Relaxed surfaces of PdCo4 (C2/c)

Miller indices refer to the conventional cell with roughly a = 8.7 Å, b = 4.4 Å, c = 6.6 Å, beta = 112.1°. A slab's termination, or an adsorbate's site, needn't be the most stable one. Unless it was free, the lattice is the bulk crystal's, which may come from another functional.

A (20-1) slab (24 Co and 6 Pd atoms, net moment 47.3 μB), relaxed in r2SCAN+rVV10:
30
Lattice="4.4126 0 0 2.2063 6.3295 0 0 0 24.679" pbc="T T F"
Pd 3.682 5.038 7.001
Co 3.678 2.479 7.247
Co 5.883 6.322 7.242
Co 1.415 1.266 7.267
Co 1.492 3.747 7.296
Co 5.117 2.537 9.176
Co 3.003 3.84 9.183
Co 5.136 5.039 9.16
Co 2.921 6.259 9.189
Pd 2.92 1.265 9.309
Pd 1.509 3.755 11.24
Co 1.392 1.173 11.312
Co 3.712 5.065 11.32
Co 5.854 6.293 11.35
Co 3.725 2.462 11.393
Co 2.894 1.264 13.286
Co 2.971 3.763 13.329
Co 5.227 2.553 13.367
Co 5.113 4.99 13.359
Pd 2.903 6.3 13.439
Pd 3.699 2.461 15.37
Co 1.502 1.189 15.503
Co 1.492 3.796 15.49
Co 3.689 5.017 15.519
Co 5.823 6.216 15.496
Co 2.941 1.247 17.432
Co 5.204 2.46 17.412
Co 2.942 3.733 17.437
Co 2.921 6.309 17.383
Pd 5.143 5.018 17.678

A (010) slab (40 Co and 10 Pd atoms, net moment 79.2 μB), relaxed in r2SCAN+rVV10:
50
Lattice="6.5049 0 0 3.2254 8.0323 0 0 0 23.9313" pbc="T T F"
Pd 4.879 0 7.042
Co 7.429 3.117 7.294
Co 5.554 4.916 7.294
Co 2.845 1.527 7.382
Co 3.633 6.505 7.382
Pd 3.239 4.016 7.781
Co 5.152 2.38 7.95
Co 7.83 5.653 7.95
Co 0.611 0.847 7.957
Co 5.867 7.185 7.957
Co 3.93 0.823 9.353
Co 1.999 2.434 9.447
Pd 6.491 4.016 9.403
Co 4.479 5.599 9.447
Co 9.053 7.21 9.353
Pd 1.626 0 10.145
Co 6.161 1.614 10.101
Co 4.198 3.174 10.124
Co 2.28 4.858 10.124
Co 6.822 6.419 10.101
Pd 4.879 0 11.586
Co 2.903 1.608 11.647
Co 7.473 3.164 11.582
Co 5.509 4.868 11.582
Co 3.575 6.425 11.647
Co 0.644 0.852 12.349
Co 5.215 2.408 12.284
Pd 3.239 4.016 12.345
Co 7.768 5.624 12.284
Co 5.834 7.18 12.349
Co 3.92 0.842 13.808
Co 1.957 2.403 13.83
Pd 6.491 4.016 13.786
Co 4.521 5.63 13.83
Co 9.063 7.19 13.808
Pd 1.626 0 14.528
Co 6.118 1.582 14.485
Co 6.864 6.45 14.485
Co 4.188 3.194 14.579
Co 2.29 4.839 14.579
Co 2.965 1.637 15.981
Co 7.507 3.169 15.974
Co 5.476 4.863 15.974
Co 3.513 6.396 15.981
Pd 4.879 0 16.15
Co 5.272 2.489 16.549
Co 7.71 5.544 16.549
Co 0.689 0.899 16.637
Co 5.789 7.133 16.637
Pd 3.239 4.016 16.89

A (311) slab (48 Co and 12 Pd atoms, net moment 95.6 μB), relaxed in r2SCAN+rVV10:
60
Lattice="7.8604 0 0 -2.3811 7.5413 0 0 0 24.461" pbc="T T F"
Pd -0.158 6.985 7.063
Co 0.08 0.929 7.281
Co 5.732 2.539 7.298
Co 3.933 4.114 7.276
Pd 3.135 7.479 7.289
Co 1.758 5.247 7.394
Co 1.483 2.921 7.46
Co -0.618 4.469 7.52
Co 3.515 1.575 7.556
Co 5.318 6.034 7.611
Co 1.695 0.958 9.144
Co 5.434 4.079 9.14
Co 3.348 5.671 9.124
Co 1.374 7.205 9.149
Pd -0.335 2.591 9.15
Co -0.951 6.088 9.347
Co 7.165 0.082 9.371
Co 5.166 1.58 9.423
Pd 3.056 3.145 9.461
Co 1.025 4.709 9.477
Co 3.258 1.223 11.089
Pd 5.044 5.728 11.071
Co 2.936 7.183 11.096
Co 1.23 2.767 11.181
Co -0.811 4.115 11.165
Co 0.914 0.335 11.33
Co 6.739 1.649 11.351
Co 4.727 3.201 11.401
Co 2.673 4.77 11.428
Pd 0.566 6.272 11.407
Co 2.806 2.772 13.033
Pd 4.914 1.269 13.054
Co 0.753 4.34 13.06
Co -1.26 5.893 13.11
Co 4.566 7.206 13.131
Co 6.29 3.426 13.296
Co 4.249 4.774 13.28
Co 2.543 0.359 13.365
Pd 0.435 1.813 13.39
Co 2.221 6.318 13.372
Co 4.454 2.832 14.984
Pd 2.423 4.397 15
Co 0.313 5.961 15.038
Co 6.43 1.453 15.114
Co -1.686 7.46 15.09
Co 4.106 0.336 15.312
Co 2.132 1.871 15.337
Co 0.045 3.462 15.321
Pd 5.814 4.951 15.311
Co 3.784 6.584 15.317
Co 0.161 1.507 16.85
Co 6.097 3.073 16.941
Co 1.965 5.966 16.905
Co 3.997 4.62 17.001
Co 3.722 2.294 17.067
Pd 2.345 0.062 17.172
Co 1.546 3.427 17.185
Co -0.252 5.002 17.163
Co 5.399 6.612 17.18
Pd 5.637 0.556 17.398

A (112) slab (40 Co and 10 Pd atoms, net moment 79.6 μB), relaxed in r2SCAN+rVV10:
50
Lattice="4.8578 0 0 1.8487 10.8065 0 0 0 23.8765" pbc="T T F"
Pd 2.813 6.443 7.051
Co 3.625 0.03 7.344
Co 4.889 2.191 7.278
Co 1.509 4.265 7.309
Co 4.256 8.566 7.338
Pd 3.044 10.789 7.752
Co 3.862 4.284 7.925
Co 5.229 6.333 7.929
Co 1.739 8.605 7.883
Co 2.576 2.167 7.953
Co 3.451 7.573 9.325
Co 4.799 9.715 9.33
Co 4.292 1.067 9.371
Pd 0.776 3.234 9.446
Co 2.202 5.389 9.388
Co 1.852 1.018 10.092
Co 3.199 3.188 10.11
Co 4.536 5.423 10.069
Pd 5.893 7.565 10.111
Co 2.454 9.712 10.075
Co 2.855 6.491 11.521
Co 4.068 8.62 11.547
Co 1.509 4.379 11.599
Pd 5.481 10.767 11.569
Co 5.039 2.1 11.66
Co 2.517 2.185 12.216
Pd 3.924 4.325 12.308
Co 5.337 6.472 12.329
Co 3.038 10.712 12.278
Co 1.692 8.6 12.356
Co 4.357 1.097 13.767
Co 0.846 3.267 13.785
Co 2.093 5.38 13.801
Pd 3.512 7.526 13.766
Co 4.869 9.668 13.808
Pd 1.922 1.051 14.43
Co 3.264 3.218 14.505
Co 4.606 5.376 14.546
Co 2.345 9.703 14.488
Co 5.954 7.519 14.552
Co 4.98 2.118 15.923
Co 4.175 8.758 15.947
Co 3.694 0.001 15.952
Co 2.808 6.487 15.993
Pd 1.503 4.302 16.125
Co 3.931 4.255 16.533
Co 5.148 6.525 16.538
Co 1.189 0.02 16.567
Co 2.667 2.094 16.599
Pd 1.733 8.648 16.826
